Relaxed surfaces of ZrNCl (P-3m1)

Miller indices refer to the conventional cell with roughly a = 3.6 Å, c = 9.9 Å. A slab's termination, or an adsorbate's site, needn't be the most stable one. Unless it was free, the lattice is the bulk crystal's, which may come from another functional.

A (0001) slab (4 Cl, 4 N and 4 Zr atoms), relaxed in r2SCAN+rVV10:
12
Lattice="3.606 0 0 -1.803 3.1229 0 0 0 31.0763" pbc="T T F"
Cl 0 0 7.534
Zr 1.803 1.041 9.336
N 0 2.082 9.79
N 1.803 1.041 11.503
Zr 0 2.082 11.957
Cl 0 0 13.758
Cl 0 0 17.318
Zr 1.803 1.041 19.12
N 0 2.082 19.573
N 1.803 1.041 21.286
Zr 0 2.082 21.74
Cl 0 0 23.542

A (0001) slab (6 Cl, 6 N and 6 Zr atoms), relaxed in r2SCAN+rVV10 with the first 6 atoms held:
18
Lattice="3.606 0 0 -1.803 3.1229 0 0 0 40.9306" pbc="T T F"
Cl 0 0 17.354
Zr 1.803 1.041 19.157
N 0 2.082 19.609
N 1.803 1.041 21.322
Zr 0 2.082 21.774
Cl 0 0 23.576
Cl 0 0 7.534
Zr 1.803 1.041 9.336
N 0 2.082 9.79
N 1.803 1.041 11.503
Zr 0 2.082 11.957
Cl 0 0 13.758
Cl 0 0 27.172
Zr 1.803 1.041 28.974
N 0 2.082 29.428
N 1.803 1.041 31.14
Zr 0 2.082 31.594
Cl 0 0 33.396
